Relaxed crystal structures

FeCo2Pb3 (Pmma), relaxed in r2SCAN:
{"group": "Pmma", "cell": {"a": 5.46, "b": 4.712, "c": 9.416}, "sites": [["Fe", "2a", 0, 0, 0], ["Co", "2c", 0, 0, 0.5], ["Co", "2e", 0.25, 0, 0.2457], ["Pb", "2e", 0.25, 0, 0.7455], ["Pb", "2f", 0.25, 0.5, 0.0828], ["Pb", "2f", 0.25, 0.5, 0.4177]]}

Co2RuSn3 (Pmma), relaxed in r2SCAN:
{"group": "Pmma", "cell": {"a": 5.62, "b": 4.3, "c": 8.96}, "sites": [["Ru", "2a", 0, 0, 0], ["Co", "2c", 0, 0, 0.5], ["Co", "2e", 0.25, 0, 0.2619], ["Sn", "2e", 0.25, 0, 0.7466], ["Sn", "2f", 0.25, 0.5, 0.0885], ["Sn", "2f", 0.25, 0.5, 0.4289]]}

Co2RuPb3 (Pmma), relaxed in r2SCAN:
{"group": "Pmma", "cell": {"a": 5.592, "b": 4.687, "c": 9.348}, "sites": [["Ru", "2a", 0, 0, 0], ["Co", "2c", 0, 0, 0.5], ["Co", "2e", 0.25, 0, 0.2588], ["Pb", "2e", 0.25, 0, 0.747], ["Pb", "2f", 0.25, 0.5, 0.0856], ["Pb", "2f", 0.25, 0.5, 0.4237]]}

FeCo2Ge3 (Pmma), relaxed in r2SCAN:
{"group": "Pmma", "cell": {"a": 4.904, "b": 3.903, "c": 8.705}, "sites": [["Fe", "2a", 0, 0, 0], ["Co", "2c", 0, 0, 0.5], ["Co", "2e", 0.25, 0, 0.2527], ["Ge", "2e", 0.25, 0, 0.7405], ["Ge", "2f", 0.25, 0.5, 0.0931], ["Ge", "2f", 0.25, 0.5, 0.419]]}

CoRh2Pb3 (Pmma), relaxed in r2SCAN:
{"group": "Pmma", "cell": {"a": 5.63, "b": 4.491, "c": 9.712}, "sites": [["Co", "2a", 0, 0, 0], ["Rh", "2c", 0, 0, 0.5], ["Rh", "2e", 0.25, 0, 0.2403], ["Pb", "2e", 0.25, 0, 0.7498], ["Pb", "2f", 0.25, 0.5, 0.0734], ["Pb", "2f", 0.25, 0.5, 0.4118]]}
